Relaxed structures from a DFT study of TiBr4 adsorbed on hydroxylated α-Al2O3(0001), with 15.3 bridging OH per nm²

They can include metastable forms and reference structures, such as a clean host or a free molecule. Learned potentials proposed many of the starting structures, and made any amorphous part.

The free adsorbate (4 Br and 1 Ti atoms), relaxed in r2SCAN+rVV10:
5
pbc="F F F"
Ti 0 0 0
Br -1.567 -0.996 -1.392
Br 2.093 -0.098 -0.997
Br -0.583 2.217 0.359
Br 0.057 -1.123 2.03

A slab (49 Al, 4 Br, 21 H, 84 O and 1 Ti atoms), relaxed in r2SCAN+rVV10 with the first 35 atoms held:
159
Lattice="12.5758 0 0 -6.2879 10.891 0 0 0 28" pbc="T T F"
Al 0.001 0 5
Al 8.085 1.556 5
Al 3.594 3.112 5
Al -0.897 4.668 5
Al 7.187 6.224 5
Al 2.696 7.78 5
Al -1.796 9.335 5
O 11.002 0.59 5.137
O 1.299 1.069 5.137
O 3.871 1.453 5.137
O 6.511 2.146 5.137
O 9.383 2.625 5.137
O -0.621 3.009 5.137
O 2.019 3.702 5.137
O 4.892 4.181 5.137
O 7.464 4.565 5.137
O -2.472 5.258 5.137
O 0.401 5.737 5.137
O 2.972 6.121 5.137
O 5.612 6.814 5.137
O -4.091 7.293 5.137
O -1.519 7.677 5.137
O 1.121 8.369 5.137
O 3.994 8.848 5.137
O 6.565 9.233 5.137
O -3.37 9.925 5.137
O -0.498 10.404 5.137
O 2.074 10.789 5.137
Al 5.391 1.038 6.002
Al 0.899 2.594 6.002
Al 8.984 4.149 6.002
Al 4.492 5.705 6.002
Al 0.001 7.261 6.002
Al -4.49 8.817 6.002
Al 3.594 10.373 6.002
Al 2.696 0.518 6.281
Al 10.78 2.076 6.277
Al 6.289 3.635 6.281
Al 1.798 5.189 6.279
Al -2.695 6.743 6.285
Al 5.391 8.296 6.282
Al 0.899 9.851 6.281
O 4.28 0.059 7.291
O 6.785 0.553 7.286
O 9.591 0.929 7.277
O -0.224 1.623 7.265
O 2.3 2.114 7.273
O 5.106 2.484 7.282
O 7.868 3.178 7.277
O 10.383 3.673 7.273
O 0.614 4.045 7.275
O 3.38 4.732 7.277
O 5.893 5.225 7.278
O 8.701 5.602 7.275
O -1.113 6.292 7.281
O 1.4 6.778 7.271
O 4.21 7.154 7.277
O 6.971 7.845 7.277
O -3.093 8.349 7.295
O -0.282 8.721 7.29
O 2.477 9.4 7.285
O 4.987 9.892 7.271
O -4.769 10.269 7.287
Al 8.084 1.559 8.134
Al 3.59 3.117 8.148
Al 6.275 10.89 8.138
Al -0.898 4.668 8.155
Al 7.19 6.227 8.157
Al 2.701 7.764 8.151
Al -1.79 9.33 8.178
Al 5.388 1.042 8.607
Al 0.889 2.616 8.593
Al 8.992 4.161 8.607
Al 4.497 5.699 8.618
Al -0.006 7.246 8.614
Al -4.493 8.816 8.626
Al 3.585 10.363 8.614
O 1.067 0.976 9.413
O 9.222 2.517 9.443
O 1.315 8.239 9.439
O 6.554 9.454 9.45
O 8.339 0.126 9.479
O 11.171 0.472 9.46
O 3.865 1.639 9.467
O 6.71 2.035 9.465
O -0.619 3.234 9.454
O 2.219 3.574 9.456
O 4.719 4.053 9.459
O 7.472 4.792 9.455
O -2.279 5.147 9.46
O 0.23 5.62 9.463
O 2.98 6.334 9.466
O 5.799 6.696 9.469
O 8.301 7.184 9.46
O -1.52 7.912 9.462
O 3.808 8.737 9.465
O -3.159 9.854 9.523
O -0.703 10.335 9.536
Al 2.584 0.55 10.289
Al 0.901 9.801 10.329
Al 10.805 2.074 10.39
Al 6.316 3.647 10.383
Al 1.824 5.165 10.402
Al -2.687 6.732 10.406
Al 5.392 8.288 10.403
Al 12.533 0 10.716
Al 8.137 1.622 10.682
Al 3.616 3.091 10.724
Al -0.899 4.685 10.727
Al 7.172 6.244 10.737
Al 2.679 7.8 10.733
Al -1.809 9.338 10.803
O 2.529 1.916 11.542
O 5.189 2.583 11.526
O -0.222 8.875 11.521
O -4.753 10.446 11.496
O 6.857 0.588 11.646
O 9.603 1.088 11.564
H 6.022 1.169 11.624
O -0.419 1.531 11.602
H 0.309 2.171 11.645
O 7.696 3.112 11.59
O -2.038 3.549 11.585
O 0.643 4.183 11.564
O 3.196 4.603 11.619
O 6.029 5.1 11.592
O 8.707 5.755 11.573
O -1.314 6.193 11.615
O 1.561 6.655 11.599
O 4.21 7.333 11.577
O 6.762 7.764 11.62
O -2.967 8.195 11.556
O 2.241 9.367 11.572
O 5.135 9.776 11.608
H 2.998 9.975 11.633
H 8.427 3.752 11.654
H 3.945 5.219 11.678
H -0.579 6.822 11.681
H 7.513 8.38 11.66
O -2.084 10.633 12.213
H -4.657 10.675 12.434
H 9.753 1.299 12.486
H 2.478 1.773 12.495
H 5.223 2.772 12.48
H -1.73 3.309 12.462
H 0.808 4.404 12.482
H 6.33 4.832 12.464
H 8.889 5.994 12.485
H 1.872 6.427 12.478
H 4.392 7.539 12.494
H -2.809 8.036 12.498
H 0.014 8.986 12.452
H 5.479 9.539 12.473
H 6.99 0.283 12.585
Ti -2.058 10.73 13.934
Br 1.878 0.523 14.521
Br 0.38 10.156 14.465
Br 4.868 2.16 14.631
Br -2.591 8.464 14.754

A slab (49 Al, 21 H and 84 O atoms), relaxed in r2SCAN+rVV10 with the first 35 atoms held:
154
Lattice="12.5758 0 0 -6.2879 10.891 0 0 0 24" pbc="T T F"
Al 0.001 0 5
Al 8.085 1.556 5
Al 3.594 3.112 5
Al -0.897 4.668 5
Al 7.187 6.224 5
Al 2.696 7.78 5
Al -1.796 9.335 5
O 11.002 0.59 5.137
O 1.299 1.069 5.137
O 3.871 1.453 5.137
O 6.511 2.146 5.137
O 9.383 2.625 5.137
O -0.621 3.009 5.137
O 2.019 3.702 5.137
O 4.892 4.181 5.137
O 7.464 4.565 5.137
O -2.472 5.258 5.137
O 0.401 5.737 5.137
O 2.972 6.121 5.137
O 5.612 6.814 5.137
O -4.091 7.293 5.137
O -1.519 7.677 5.137
O 1.121 8.369 5.137
O 3.994 8.848 5.137
O 6.565 9.233 5.137
O -3.37 9.925 5.137
O -0.498 10.404 5.137
O 2.074 10.789 5.137
Al 5.391 1.038 6.002
Al 0.899 2.594 6.002
Al 8.984 4.149 6.002
Al 4.492 5.705 6.002
Al 0.001 7.261 6.002
Al -4.49 8.817 6.002
Al 3.594 10.373 6.002
Al 2.696 0.517 6.281
Al 10.781 2.076 6.28
Al 6.29 3.631 6.28
Al 1.795 5.188 6.28
Al -2.694 6.744 6.284
Al 5.392 8.299 6.28
Al 0.897 9.853 6.281
O 4.278 0.067 7.281
O 6.79 0.56 7.279
O 9.6 0.934 7.282
O -0.216 1.621 7.28
O 2.299 2.115 7.277
O 5.109 2.491 7.279
O 7.868 3.174 7.28
O 10.38 3.669 7.28
O 0.613 4.043 7.276
O 3.378 4.735 7.281
O 5.89 5.228 7.278
O 8.698 5.598 7.28
O -1.115 6.29 7.277
O 1.401 6.783 7.274
O 4.209 7.158 7.28
O 6.967 7.844 7.281
O -3.095 8.337 7.28
O -0.285 8.713 7.28
O 2.481 9.402 7.281
O 4.993 9.894 7.281
O -4.777 10.267 7.277
Al 8.086 1.555 8.143
Al 3.595 3.111 8.142
Al 7.189 6.225 8.146
Al 2.693 7.779 8.144
Al -0.9 4.671 8.151
Al -1.798 9.331 8.163
Al -6.283 10.889 8.151
Al 5.386 1.031 8.609
Al 0.893 2.595 8.608
Al 8.99 4.154 8.618
Al 4.491 5.71 8.608
Al -0.015 7.265 8.617
Al -4.487 8.812 8.62
Al 3.599 10.373 8.612
O 0.227 5.63 9.45
O 8.362 0.118 9.463
O 11.191 0.477 9.472
O 1.116 0.965 9.461
O 3.877 1.687 9.466
O 6.684 2.027 9.481
O 9.188 2.521 9.479
O -0.62 3.232 9.461
O 2.203 3.594 9.46
O 4.705 4.082 9.469
O 7.451 4.756 9.457
O -2.285 5.149 9.471
O 2.979 6.348 9.467
O 5.792 6.691 9.481
O 8.285 7.18 9.471
O -1.524 7.902 9.47
O 1.309 8.259 9.46
O 3.817 8.746 9.473
O 6.568 9.447 9.476
O -3.187 9.832 9.451
O -0.683 10.302 9.467
Al 2.705 0.522 10.381
Al 10.791 2.082 10.397
Al 6.273 3.62 10.376
Al 1.796 5.191 10.383
Al 5.4 8.288 10.392
Al 0.887 9.848 10.386
Al -2.693 6.753 10.483
Al -0.005 0.019 10.719
Al 8.088 1.556 10.702
Al 3.553 3.134 10.703
Al -0.902 4.702 10.71
Al 7.211 6.201 10.697
Al 2.669 7.801 10.705
Al -1.829 9.342 10.742
O 6.957 0.443 11.629
O 9.62 1.093 11.57
O -0.418 1.541 11.628
O 2.443 2.006 11.605
O 5.069 2.712 11.646
O -2.049 3.581 11.59
O 0.632 4.208 11.559
O 3.171 4.66 11.624
O 6.08 5.097 11.644
O 8.709 5.79 11.609
O -1.291 6.204 11.612
O 1.55 6.672 11.601
O 4.192 7.359 11.632
O 6.797 7.728 11.617
O -2.932 8.229 11.609
O -0.271 8.882 11.552
O 2.28 9.325 11.624
O 5.172 9.771 11.632
H 3.024 9.951 11.629
O -4.749 10.45 11.575
O -2.216 10.887 11.62
H 4.836 0.591 11.672
H 0.33 2.161 11.661
O 7.641 3.048 11.661
H 8.961 4.86 11.698
H 3.908 5.291 11.659
H -0.57 6.847 11.674
H -3.845 8.534 11.709
H 7.373 0.078 12.414
H 2.868 1.719 12.418
H 7.127 2.697 12.394
H 5.025 3.265 12.431
H 6.606 4.844 12.409
H 1.938 6.393 12.433
H 9.795 1.365 12.47
H -1.722 3.356 12.463
H 0.778 4.484 12.464
H 6.44 7.451 12.463
H 4.169 7.847 12.458
H -0.158 9.047 12.487
H 5.625 9.561 12.451
H -4.593 10.758 12.467
